Relaxed structures: Ia-3 Lu2O3(110) on Pca21 HfO2(110)

1 cell of Lu2O3(110) on 2 of HfO2(110), with [1-1-1] along [1-11]; the film is strained by +0.0% and −1.6% in the plane and +0.9% along its normal. The learned potential PET-MAD placed the film on the substrate, for up to three pairs of terminations. DFT then relaxed up to 6 Å on each side of the interface, with the rest of the substrate held and the rest of the film rigid, and the same atoms of each slab alone.

The interface (40 Hf, 40 Lu and 140 O atoms), relaxed in r2SCAN+rVV10:
220
Lattice="5.0371 7.2403 0 -5.0371 7.2403 0 0 0 50.4" pbc="T T F"
O 1.214 3.314 7.679
O -1.636 7.713 7.711
O 3.401 7.713 7.711
O 1.214 10.554 7.679
O -1.217 3.242 7.855
O -1.217 10.482 7.855
Hf 0.032 4.904 8.122
Hf 0.032 12.144 8.122
Hf -0.059 1.577 8.156
O -4.189 6.813 8.202
O 0.848 6.813 8.202
Hf -0.059 8.818 8.156
O -1.772 5.319 9.014
O 3.265 5.319 9.014
Hf -2.51 10.6 9.432
Hf 2.527 10.6 9.432
Hf -2.496 7.155 9.455
Hf 2.541 7.156 9.455
O -3.765 8.915 9.781
O 1.272 8.915 9.781
O 0.751 4.509 9.882
O -1.222 8.872 9.89
O 3.815 8.872 9.89
O 0.751 11.749 9.882
O -1.814 3.944 11.303
O -3.779 6.786 11.256
O 1.259 6.786 11.256
O -1.814 11.184 11.303
O -1.259 6.699 11.397
O 3.778 6.699 11.397
Hf 0.021 1.244 11.569
Hf 0.021 8.484 11.569
Hf -0.022 5.037 11.715
Hf -0.022 12.277 11.715
O 0.703 3.073 12.165
O 0.703 10.313 12.165
O -1.825 8.817 12.609
O 3.213 8.817 12.609
Hf -2.515 6.875 13.115
Hf 2.521 6.875 13.115
Hf -2.516 10.617 13.243
Hf 2.521 10.617 13.243
O 1.261 5.201 13.388
O 1.261 12.441 13.388
O -1.258 5.086 13.498
O -4.343 7.928 13.463
O 0.694 7.928 13.463
O -1.258 12.326 13.498
O 1.261 3.036 14.904
O -1.825 7.435 14.939
O 3.213 7.435 14.939
O 1.261 10.276 14.904
O -1.258 2.921 15.014
O -1.258 10.162 15.014
Hf 0.003 4.745 15.16
Hf 0.003 11.985 15.16
Hf 0.003 1.247 15.287
Hf 0.003 8.488 15.287
O -4.343 6.545 15.793
O 0.694 6.545 15.793
O -1.825 5.05 16.226
O 3.213 5.05 16.226
Hf -2.516 10.348 16.732
Hf 2.521 10.348 16.732
Hf -2.516 6.85 16.86
Hf 2.521 6.85 16.86
O -3.776 8.674 17.005
O 1.261 8.674 17.005
O 0.694 4.16 17.08
O -1.258 8.559 17.116
O 3.779 8.559 17.116
O 0.694 11.401 17.08
O -3.776 6.509 18.521
O 1.261 6.509 18.521
O -1.825 3.668 18.556
O -1.258 6.394 18.631
O 3.779 6.394 18.631
O -1.825 10.908 18.556
Hf 0.003 0.978 18.777
Hf 0.003 8.218 18.777
Hf 0.003 4.721 18.905
Hf 0.003 11.961 18.905
O 0.726 2.784 19.344
O 0.703 10.015 19.404
O -1.77 8.522 19.925
O 3.254 8.543 19.917
Hf -2.511 6.561 20.351
Hf 2.519 6.596 20.371
Hf -2.533 10.298 20.479
Hf 2.496 10.35 20.49
O 1.273 4.933 20.611
O 1.258 12.146 20.627
O -1.253 4.792 20.741
O -4.322 7.616 20.653
O 0.707 7.658 20.737
O -1.254 11.954 20.813
O 1.169 2.722 21.949
O -1.799 6.993 22.203
O 3.234 7.032 22.183
O 1.232 10.017 22.197
O -1.286 2.781 22.284
Hf 0.004 1.025 22.44
Hf 0.11 4.477 22.376
O -1.293 9.847 22.549
Hf -0.032 11.66 22.486
Hf -0.044 8.126 22.598
O 0.655 13.536 22.934
O 0.814 6.291 23.046
O -1.502 12.004 23.943
O -1.362 4.839 24.01
Hf 2.604 10.09 23.994
O 1.09 3.95 24.093
Hf -2.731 6.445 24.089
O -3.719 8.416 24.066
Hf 2.568 6.612 24.162
O 3.804 8.299 24.163
O 1.274 8.518 24.299
Hf -2.373 9.988 24.369
O 1.171 11.514 24.381
O -1.298 7.894 24.491
Lu 0.002 4.458 25.803
Lu 0.009 1.068 25.915
O -1.526 2.851 25.866
O 3.787 6.525 25.879
O -0.986 10.152 25.934
O 1.159 6.306 25.985
O -3.505 6.538 26.061
Lu 0.037 8.217 26.084
Lu -0.013 12.072 26.13
O 1.345 2.783 26.335
Lu 2.586 6.696 27.645
O -0.95 4.785 27.73
O -1.426 8.014 27.704
O 1.335 8.565 27.806
Lu -2.187 10.06 27.854
Lu 2.847 10.106 27.887
O 1.286 11.589 27.885
O 4.117 8.244 27.963
O -1.425 12.073 27.993
Lu -2.546 6.219 28.059
O 1.311 2.917 29.357
Lu -0.004 8.012 29.444
O 1.447 6.292 29.452
O -4.075 6.607 29.575
Lu -0.001 4.653 29.686
Lu -0.002 11.88 29.651
O -0.966 9.914 29.758
Lu 0 1.271 29.907
O -1.439 3.001 29.923
O -1.328 6.376 29.984
Lu -2.515 10.308 31.245
O 0.953 8.345 31.344
O 1.435 11.659 31.337
O -1.313 12.197 31.409
Lu -2.852 6.457 31.495
Lu 2.175 6.454 31.494
O 0.964 4.553 31.643
O 3.731 7.939 31.578
O -3.608 8.5 31.651
Lu 2.511 9.835 31.736
O -1.303 6.517 33.001
O -1.453 9.909 33.088
Lu -0.012 11.651 33.077
O -0.984 2.982 33.238
Lu -0.002 1.02 33.318
Lu -0.003 8.261 33.319
O -4.056 6.297 33.4
Lu 0.007 4.87 33.56
O 1.449 6.613 33.552
O 1.299 9.999 33.637
Lu -2.516 6.686 34.901
O 3.605 8.022 34.987
O -0.963 11.971 34.995
O -3.735 8.58 35.059
Lu -2.181 10.066 35.145
Lu 2.847 10.064 35.143
O 1.31 4.323 35.231
O -1.44 4.862 35.301
O -0.957 8.173 35.295
Lu 2.511 6.214 35.392
Lu 0.002 0.785 36.726
O -3.588 6.303 36.74
O 1.31 10.147 36.652
O 0.966 6.603 36.893
O -0.966 2.679 37.05
Lu -0.002 4.642 36.971
Lu -0.002 11.882 36.971
Lu -0.005 8.498 37.214
O -1.452 10.221 37.201
O 3.724 6.374 37.29
O 1.457 4.409 38.638
Lu 2.502 10.309 38.574
O -1.307 4.969 38.723
O -4.072 8.366 38.652
Lu -2.867 6.45 38.796
Lu 2.192 6.47 38.818
O -1.307 7.94 38.892
O 1.418 8.496 38.972
Lu -2.501 9.825 39.033
O 0.92 11.791 38.998
O 3.755 6.562 40.349
O -1.413 2.678 40.375
Lu 0.019 4.433 40.403
O -0.974 10.206 40.613
Lu 0.04 1.03 40.7
O 1.01 6.292 40.713
Lu 0.004 8.208 40.774
O -3.524 6.599 40.872
O 1.33 2.779 40.994
Lu 0.019 12.101 41.032
Lu 2.628 6.773 42.182
O 1.439 8.577 42.241
O -0.916 4.734 42.304
Lu -2.159 10.086 42.346
Lu 2.906 10.063 42.378
O -1.518 8.079 42.463
Lu -2.39 6.13 42.568
O 4.154 8.248 42.629
O 1.404 11.637 42.564
O -1.643 12.079 42.62

The strained slab of Ia-3 Lu2O3(110) alone (40 Lu and 60 O atoms), relaxed in r2SCAN+rVV10:
100
Lattice="5.0371 7.2403 0 -5.0371 7.2403 0 0 0 30.24" pbc="T T F"
O 3.752 6.569 6.728
O -1.438 2.729 6.796
Lu -0.037 4.307 6.935
O 0.761 6.297 7.009
O -0.694 10.222 6.967
Lu -0.055 0.997 7.111
Lu -0.073 8.258 7.161
O -3.65 6.641 7.302
Lu -0.046 12.203 7.306
O 1.261 2.802 7.352
Lu 2.447 6.653 8.415
O -0.983 4.698 8.713
O -1.446 8.04 8.668
O 1.267 8.539 8.697
Lu -2.18 10.099 8.739
Lu 2.809 10.069 8.799
O -1.44 12.134 8.943
O 4.015 8.177 8.975
O 1.297 11.584 8.95
Lu -2.57 6.209 9.059
O 1.313 2.913 10.31
O 1.43 6.292 10.387
Lu -0.01 8.009 10.426
O -4.084 6.614 10.572
Lu -0.007 4.636 10.662
O -0.978 9.926 10.704
Lu -0.021 11.89 10.651
Lu -0.021 1.268 10.879
O -1.463 2.981 10.874
O -1.319 6.384 10.964
Lu -2.526 10.309 12.212
O 0.941 8.346 12.311
O 1.424 11.659 12.304
O -1.325 12.197 12.375
Lu -2.863 6.458 12.461
Lu 2.163 6.454 12.46
O 3.72 7.939 12.544
O 0.953 4.553 12.609
O -3.62 8.5 12.618
Lu 2.499 9.835 12.703
O -1.314 6.517 13.967
Lu -0.023 11.651 14.044
O -1.465 9.909 14.055
O -0.995 2.983 14.204
Lu -0.014 1.02 14.285
Lu -0.015 8.261 14.286
O -4.067 6.298 14.367
Lu -0.004 4.87 14.527
O 1.437 6.614 14.519
O 1.288 9.999 14.604
Lu -2.527 6.686 15.868
O 3.593 8.023 15.954
O -3.747 8.58 16.026
O -0.975 11.972 15.962
Lu -2.192 10.066 16.112
Lu 2.835 10.065 16.11
O 1.299 4.323 16.197
O -1.452 4.862 16.268
O -0.969 8.174 16.262
Lu 2.499 6.215 16.358
O 1.298 10.147 17.619
Lu -0.01 0.785 17.693
O -3.599 6.303 17.707
Lu -0.014 4.643 17.937
O 0.954 6.604 17.86
Lu -0.014 11.882 17.938
O -0.977 2.679 18.016
Lu -0.016 8.499 18.181
O -1.463 10.221 18.168
O 3.713 6.375 18.256
Lu 2.491 10.31 19.541
O 1.446 4.41 19.605
O -4.083 8.367 19.619
O -1.318 4.969 19.69
Lu -2.878 6.45 19.763
Lu 2.18 6.471 19.785
O -1.319 7.94 19.858
O 1.406 8.496 19.938
Lu -2.513 9.825 19.999
O 0.909 11.791 19.965
O -1.425 2.678 21.342
O 3.743 6.563 21.315
Lu 0.008 4.434 21.369
O -0.986 10.206 21.58
Lu 0.028 1.031 21.667
O 0.998 6.292 21.679
Lu -0.007 8.209 21.741
O -3.536 6.599 21.839
O 1.319 2.78 21.961
Lu 0.007 12.101 21.998
Lu 2.616 6.773 23.149
O 1.428 8.578 23.208
O -0.928 4.734 23.27
Lu -2.17 10.086 23.312
Lu 2.894 10.064 23.344
O -1.53 8.079 23.429
Lu -2.402 6.13 23.535
O 1.392 11.638 23.531
O 4.143 8.249 23.595
O -1.654 12.08 23.587

The interface (40 Hf, 40 Lu and 140 O atoms), relaxed in r2SCAN+rVV10:
220
Lattice="5.0371 7.2403 0 -5.0371 7.2403 0 0 0 50.4" pbc="T T F"
O -2.242 5.448 7.289
O 2.795 5.448 7.289
Hf 2.341 3.586 8.055
Hf 2.341 10.826 8.055
Hf -2.443 7.216 8.223
Hf 2.594 7.216 8.223
O -1.235 8.839 8.174
O 3.802 8.839 8.174
O -3.692 8.886 8.176
O 1.345 8.886 8.176
O 0.573 4.338 8.335
O 0.573 11.579 8.335
O -3.801 6.777 9.676
O 1.236 6.777 9.676
Hf 0.006 1.331 9.799
O -1.897 4.017 9.761
O -1.252 6.713 9.83
O 3.785 6.713 9.83
Hf 0.006 8.572 9.799
O -1.897 11.258 9.761
Hf 0.004 5.002 10.116
Hf 0.004 12.242 10.116
O 0.665 3.06 10.637
O 0.665 10.3 10.637
O -1.849 8.843 10.993
O 3.188 8.843 10.993
Hf -2.545 6.926 11.575
Hf 2.492 6.926 11.575
Hf -2.531 10.608 11.706
Hf 2.506 10.608 11.706
O 1.266 5.207 11.829
O 1.266 12.447 11.829
O -1.259 5.075 11.931
O -4.348 7.936 11.882
O 0.689 7.936 11.882
O -1.259 12.315 11.931
O 1.261 3.036 13.344
O 1.261 10.276 13.344
O -1.825 7.435 13.379
O 3.213 7.435 13.379
O -1.258 2.921 13.454
O -1.258 10.162 13.454
Hf 0.003 4.745 13.6
Hf 0.003 11.985 13.6
Hf 0.003 1.247 13.727
Hf 0.003 8.488 13.727
O -4.343 6.545 14.233
O 0.694 6.545 14.233
O -1.825 5.05 14.666
O 3.213 5.05 14.666
Hf -2.516 10.348 15.172
Hf 2.521 10.348 15.172
Hf -2.516 6.85 15.3
Hf 2.521 6.85 15.3
O -3.776 8.674 15.445
O 1.261 8.674 15.445
O 0.694 4.16 15.52
O 0.694 11.401 15.52
O -1.258 8.559 15.555
O 3.779 8.559 15.555
O -1.825 3.668 16.996
O -3.776 6.509 16.961
O 1.261 6.509 16.961
O -1.825 10.908 16.996
O -1.258 6.394 17.071
O 3.779 6.394 17.071
Hf 0.003 0.978 17.217
Hf 0.003 8.218 17.217
Hf 0.003 4.721 17.344
Hf 0.003 11.961 17.344
O 0.694 2.778 17.851
O 0.694 10.018 17.851
O -1.825 8.524 18.283
O 3.213 8.524 18.283
Hf -2.515 6.581 18.789
Hf 2.521 6.581 18.789
Hf -2.515 10.323 18.917
Hf 2.521 10.323 18.917
O 1.261 4.907 19.062
O -4.343 7.634 19.137
O 0.694 7.634 19.137
O 1.261 12.147 19.062
O -1.258 4.792 19.173
O -1.258 12.033 19.173
O 1.249 2.733 20.557
O -1.815 7.081 20.61
O 1.251 9.997 20.573
O -1.265 2.65 20.712
O 3.193 7.137 20.654
O -1.261 9.869 20.682
Hf 0.038 4.454 20.819
Hf -0.013 8.162 20.942
Hf -0.01 11.701 20.853
Hf -0.023 0.936 20.968
O -4.327 6.253 21.44
O 0.71 6.255 21.497
O 3.261 4.777 21.958
O -1.638 4.746 22.13
Hf 2.467 10.016 22.392
Hf -2.488 10.068 22.402
Hf -2.565 6.562 22.572
O 1.235 8.377 22.647
O 0.867 3.993 22.706
Hf 2.499 6.545 22.663
O -1.278 8.236 22.73
O -3.789 8.406 22.676
O 0.735 11.155 22.771
O 3.752 8.255 22.861
O -1.946 3.265 24.234
O -3.8 6.264 24.23
O -1.603 10.3 24.194
Hf -0.36 4.419 24.261
O 3.81 6.099 24.338
O -1.293 6.286 24.265
Hf -0.063 8.067 24.385
Hf 0.038 0.721 24.516
O 1.251 6.468 24.521
Hf 0.012 11.627 24.666
O 0.665 2.696 24.919
O 0.802 9.69 25.12
O 3.573 8.259 26.019
Lu -2.609 9.765 26.085
O -0.956 4.534 26.224
Lu -2.349 6.295 26.167
Lu 2.703 6.298 26.245
O -1.091 8.142 26.239
O -3.821 7.843 26.314
Lu 2.469 10.146 26.382
O -1.451 11.578 26.421
O 1.22 11.984 26.367
O 1.174 6.265 27.742
Lu -0.109 1.155 27.877
O 1.352 2.921 27.909
O 0.849 9.787 28.023
O 3.94 6.491 28.147
Lu -0.077 11.752 28.105
Lu -0.149 4.551 28.167
O -1.602 6.216 28.299
Lu -0.136 7.916 28.29
O -1.447 2.779 28.355
Lu 2.414 6.112 29.655
O -4.194 8.078 29.771
O -1.413 11.463 29.825
O 1.333 11.995 29.766
Lu 2.058 9.946 29.891
Lu -2.958 9.972 29.933
O 1.293 7.905 30.045
O -1.421 8.472 29.979
O 0.874 4.641 30.096
Lu -2.639 6.59 30.15
O -1.418 2.655 31.412
O 3.469 6.503 31.499
Lu -0.127 12.002 31.488
O -1.099 6.189 31.649
Lu -0.118 0.911 31.731
Lu -0.117 8.152 31.729
O 0.866 10.115 31.811
O 1.333 2.559 31.963
Lu -0.108 4.302 31.972
O -3.853 6.413 32.048
Lu 2.406 9.726 33.313
O -1.547 8.39 33.398
O -1.078 11.681 33.407
O 1.187 7.832 33.471
O 1.195 4.849 33.642
Lu -2.305 6.348 33.554
Lu 2.741 6.346 33.556
O -1.555 4.31 33.712
O 3.965 8.239 33.706
Lu -2.642 10.198 33.803
O -3.842 6.265 35.064
Lu -0.113 8.387 35.137
O 1.334 10.109 35.151
O 0.851 2.568 35.304
Lu -0.117 4.529 35.382
Lu -0.117 11.77 35.382
O -1.081 6.492 35.461
Lu -0.12 0.673 35.625
O 3.47 6.191 35.612
O -1.428 10.038 35.701
Lu -2.63 6.104 36.96
O -1.428 4.215 37.123
O 1.32 4.753 37.052
O 0.837 8.067 37.059
Lu -2.967 9.954 37.209
Lu 2.06 9.958 37.208
O 3.616 8.473 37.293
O -3.723 7.912 37.366
O 0.849 11.859 37.357
Lu 2.396 6.577 37.451
O -1.417 9.9 38.71
Lu -0.136 4.765 38.822
O -1.586 6.485 38.823
Lu -0.133 0.913 39.048
O 3.947 6.189 38.97
Lu -0.113 8.144 39.038
O 0.851 2.878 39.119
O 1.354 9.799 39.311
Lu -0.106 11.528 39.265
O 1.207 6.41 39.389
O -1.113 4.427 40.742
Lu -2.682 9.721 40.656
O -3.852 7.838 40.758
O 3.492 8.399 40.774
Lu -2.334 6.329 40.927
Lu 2.741 6.369 40.995
O -1.079 8.222 40.999
O -1.557 11.547 41.034
O 1.155 12.042 41.029
Lu 2.335 10.144 41.337
Lu -0.142 1.215 42.443
O 1.309 2.896 42.444
O 1.158 6.314 42.4
Lu -0.156 4.503 42.632
Lu -0.196 11.757 42.577
O 4.22 6.482 42.798
Lu -0.155 7.822 42.807
O 0.653 9.81 42.782
O -1.577 6.239 42.946
O -1.385 2.814 43.022

The strained slab of Ia-3 Lu2O3(110) alone (40 Lu and 60 O atoms), relaxed in r2SCAN+rVV10:
100
Lattice="5.0371 7.2403 0 -5.0371 7.2403 0 0 0 30.24" pbc="T T F"
O -1.042 4.538 6.719
O -3.773 7.908 6.802
O 3.252 8.362 6.75
Lu -2.538 9.635 6.783
O -1.664 11.576 6.931
Lu -2.273 6.328 6.977
Lu 2.765 6.358 7.001
O -1.085 8.241 7.046
O 1.305 12.101 7.112
Lu 2.483 10.293 7.171
Lu -0.124 1.143 8.319
O 1.206 6.283 8.322
O 1.351 2.867 8.449
Lu -0.09 4.545 8.629
O 0.873 9.811 8.607
Lu -0.122 11.726 8.573
O 3.933 6.477 8.714
O -1.525 6.19 8.949
Lu -0.1 7.938 8.917
O -1.416 2.849 8.963
Lu 2.404 6.09 10.271
O -4.233 8.07 10.307
O 1.286 12.009 10.326
O -1.444 11.459 10.406
Lu -2.987 9.957 10.502
Lu 2.058 9.985 10.491
O 0.85 4.63 10.638
O -1.436 8.476 10.572
Lu -2.668 6.584 10.729
O 1.322 7.923 10.653
O -1.427 2.658 11.985
O 3.459 6.506 12.073
Lu -0.136 12.005 12.062
O -1.108 6.192 12.222
Lu -0.128 0.914 12.304
Lu -0.127 8.155 12.303
O 0.857 10.118 12.385
O 1.324 2.562 12.536
Lu -0.118 4.305 12.545
O -3.863 6.416 12.622
Lu 2.397 9.729 13.886
O 1.177 7.835 14.044
O -1.557 8.393 13.971
O -1.088 11.684 13.98
Lu 2.731 6.349 14.13
Lu -2.315 6.351 14.127
O 1.186 4.852 14.215
O -1.565 4.313 14.286
O 3.955 8.242 14.28
Lu -2.651 10.201 14.376
O -3.852 6.268 15.637
Lu -0.123 8.39 15.71
O 1.324 10.113 15.725
O 0.841 2.572 15.878
Lu -0.127 4.532 15.955
O -1.09 6.496 16.034
Lu -0.127 11.774 15.955
Lu -0.129 0.677 16.199
O 3.46 6.194 16.185
O -1.438 10.041 16.274
Lu -2.639 6.107 17.533
O 1.311 4.756 17.625
O 0.828 8.07 17.632
O -1.438 4.218 17.696
Lu -2.976 9.958 17.783
Lu 2.05 9.961 17.782
O -3.733 7.915 17.939
O 3.607 8.476 17.866
O 0.84 11.863 17.931
Lu 2.386 6.58 18.024
O -1.427 9.904 19.283
Lu -0.146 4.768 19.395
O -1.596 6.488 19.396
O 3.938 6.192 19.543
Lu -0.143 0.916 19.621
Lu -0.122 8.147 19.611
O 0.841 2.881 19.692
Lu -0.116 11.531 19.838
O 1.345 9.802 19.884
O 1.198 6.414 19.962
Lu -2.692 9.724 21.23
O -1.123 4.431 21.316
O -3.862 7.841 21.331
O 3.482 8.402 21.347
Lu -2.344 6.332 21.5
Lu 2.732 6.373 21.568
O -1.089 8.226 21.572
O -1.567 11.55 21.607
O 1.145 12.045 21.602
Lu 2.326 10.147 21.91
Lu -0.152 1.218 23.017
O 1.299 2.899 23.017
O 1.148 6.317 22.974
Lu -0.166 4.506 23.206
Lu -0.205 11.76 23.15
O 4.211 6.486 23.372
Lu -0.165 7.825 23.38
O 0.644 9.813 23.355
O -1.587 6.242 23.519
O -1.395 2.817 23.596

The interface (40 Hf, 40 Lu and 140 O atoms), relaxed in r2SCAN+rVV10:
220
Lattice="5.0371 7.2403 0 -5.0371 7.2403 0 0 0 50.4" pbc="T T F"
O -2.242 5.448 7.376
O 2.795 5.448 7.376
Hf 2.341 3.586 8.142
Hf 2.341 10.826 8.142
Hf -2.443 7.216 8.31
Hf 2.594 7.216 8.31
O -1.235 8.839 8.261
O 3.802 8.839 8.261
O -3.692 8.886 8.263
O 1.345 8.886 8.263
O 0.573 4.338 8.422
O 0.573 11.579 8.422
O -1.897 4.017 9.848
O -3.801 6.777 9.763
O 1.236 6.777 9.763
O -1.897 11.258 9.848
Hf 0.006 1.331 9.886
O -1.252 6.713 9.917
O 3.785 6.713 9.917
Hf 0.006 8.572 9.886
Hf 0.004 5.002 10.203
Hf 0.004 12.242 10.203
O 0.665 3.06 10.725
O 0.665 10.3 10.725
O -1.849 8.843 11.08
O 3.188 8.843 11.08
Hf -2.545 6.926 11.662
Hf 2.492 6.926 11.662
Hf -2.531 10.608 11.793
Hf 2.506 10.608 11.793
O 1.266 5.207 11.916
O 1.266 12.447 11.916
O -1.259 5.075 12.018
O -4.348 7.936 11.969
O 0.689 7.936 11.969
O -1.259 12.315 12.018
O 1.261 3.036 13.431
O 1.261 10.276 13.431
O -1.258 2.921 13.541
O -1.825 7.435 13.466
O 3.213 7.435 13.466
O -1.258 10.162 13.541
Hf 0.003 4.745 13.687
Hf 0.003 11.985 13.687
Hf 0.003 1.247 13.814
Hf 0.003 8.488 13.814
O -4.343 6.545 14.32
O 0.694 6.545 14.32
O -1.825 5.05 14.753
O 3.213 5.05 14.753
Hf -2.516 10.348 15.259
Hf 2.521 10.348 15.259
Hf -2.516 6.85 15.387
Hf 2.521 6.85 15.387
O -3.776 8.674 15.532
O 1.261 8.674 15.532
O 0.694 4.16 15.607
O -1.258 8.559 15.643
O 3.779 8.559 15.643
O 0.694 11.401 15.607
O -3.776 6.509 17.048
O 1.261 6.509 17.048
O -1.825 3.668 17.083
O -1.825 10.908 17.083
O -1.258 6.394 17.158
O 3.779 6.394 17.158
Hf 0.003 0.978 17.304
Hf 0.003 8.218 17.304
Hf 0.003 4.721 17.431
Hf 0.003 11.961 17.431
O 0.694 2.778 17.937
O 0.694 10.018 17.937
O -1.825 8.524 18.37
O 3.213 8.524 18.37
Hf -2.515 6.581 18.876
Hf 2.521 6.581 18.876
Hf -2.515 10.323 19.004
Hf 2.521 10.323 19.004
O 1.261 4.907 19.149
O 1.261 12.147 19.149
O -4.343 7.634 19.224
O 0.694 7.634 19.224
O -1.258 4.792 19.26
O -1.258 12.033 19.26
O 1.252 9.981 20.633
O 1.26 2.772 20.687
O -1.821 7.134 20.688
O 3.18 7.1 20.745
O -1.241 2.591 20.818
O -1.277 9.889 20.784
Hf -0.009 4.462 20.928
Hf 0.014 11.677 20.905
Hf -0.005 8.21 21.009
Hf -0.017 0.901 21.064
O 0.691 13.459 21.539
O 0.676 6.273 21.567
O -1.835 4.739 21.945
O 3.308 4.758 22.098
Hf 2.547 10.026 22.524
Hf -2.544 10.079 22.514
Hf -2.539 6.542 22.612
Hf 2.447 6.489 22.706
O -3.796 8.379 22.719
O 1.246 8.387 22.694
O 0.84 4.078 22.849
O -1.31 8.31 22.833
O 0.764 11.104 22.829
O 3.736 8.13 22.994
O -1.258 6.166 24.233
O -1.793 3.331 24.277
O -3.81 6.259 24.32
Hf -0.075 8.017 24.395
O -1.665 10.43 24.432
O 1.233 6.46 24.541
O 3.774 5.951 24.61
Hf 0.078 11.591 24.614
Hf -0.069 0.624 24.659
Hf -0.035 4.429 24.687
O 0.609 2.486 24.896
O 0.813 9.627 25.18
O -1.189 8.043 26.122
Lu -2.505 6.268 26.153
O 3.487 8.192 26.159
Lu -2.706 9.707 26.174
O -1.25 4.581 26.33
O 1.365 4.427 26.403
Lu 2.496 6.267 26.352
Lu 2.506 10.108 26.432
O 0.995 11.894 26.461
O -3.906 7.874 26.56
Lu -0.077 4.784 28.043
O 3.919 6.054 27.982
O -1.611 10.07 28.004
Lu -0.34 0.849 28.135
O 1.186 6.661 28.078
Lu -0.37 8.172 28.146
O 1.203 9.644 28.24
O -1.076 2.856 28.311
O -1.599 6.319 28.292
Lu 0.022 11.504 28.394
O -3.832 8.227 29.631
Lu 2.517 6.083 29.738
O 1.092 4.361 29.786
O 1.562 11.909 29.89
Lu 2.518 9.927 29.954
Lu -2.513 9.951 30.001
O 3.498 7.959 30.054
Lu -2.521 6.578 30.211
O -1.071 8.309 30.212
O -1.194 11.68 30.286
Lu -0.004 1.132 31.55
O 1.566 6.409 31.65
O 1.083 9.723 31.643
O -1.205 3.021 31.714
Lu 0.344 4.518 31.799
Lu 0.333 11.762 31.8
O 1.555 2.617 31.948
O -1.213 6.003 31.883
O -3.947 6.564 31.956
Lu 0.008 7.899 32.041
O -1.215 11.821 33.306
O 3.972 7.973 33.394
Lu 2.531 9.715 33.383
O -1.535 8.287 33.543
Lu -2.516 6.324 33.624
Lu 2.522 6.325 33.625
O 1.537 11.602 33.706
O 1.07 4.677 33.858
O 1.22 8.063 33.943
Lu -2.525 10.174 33.866
Lu -0.002 11.99 35.207
O -1.555 2.795 35.301
O -1.086 6.087 35.292
O -3.82 6.644 35.365
Lu -0.328 8.129 35.448
Lu -0.337 0.89 35.451
O 1.208 2.387 35.536
O 3.476 6.237 35.601
O -1.078 10.166 35.607
Lu 0.008 4.278 35.697
Lu -2.52 6.09 37.031
O 1.209 8.211 36.958
O 1.07 11.607 37.046
O 1.553 4.667 37.199
Lu -2.516 9.947 37.276
Lu 2.521 9.946 37.276
O -1.553 7.984 37.355
Lu 2.524 6.562 37.52
O 3.971 8.285 37.506
O -1.205 4.438 37.595
O 1.062 2.473 38.944
Lu 0.017 8.373 38.879
O -3.484 6.43 38.957
O -1.211 10.273 39.029
Lu 0.327 4.534 39.123
Lu 0.349 11.754 39.102
O 3.826 6.004 39.197
Lu -0.017 0.648 39.338
O 1.101 6.56 39.277
O 1.598 9.855 39.304
O -1.236 4.626 40.654
O -1.105 7.982 40.681
Lu -2.538 9.738 40.708
O 3.493 8.27 40.919
O 1.509 4.356 41.018
Lu -2.558 6.335 41.005
Lu 2.515 6.272 41.08
O 1.006 11.903 41.178
O -3.848 8.084 41.299
Lu 2.5 10.165 41.337
Lu -0.109 4.837 42.487
O 1.08 6.641 42.547
O -1.602 10.038 42.609
Lu -0.359 0.909 42.651
Lu -0.387 8.127 42.683
O 4.037 6.143 42.768
O -0.876 2.903 42.926
O -1.635 6.313 42.934
O 1.115 9.702 42.87
Lu -0.128 11.434 42.874
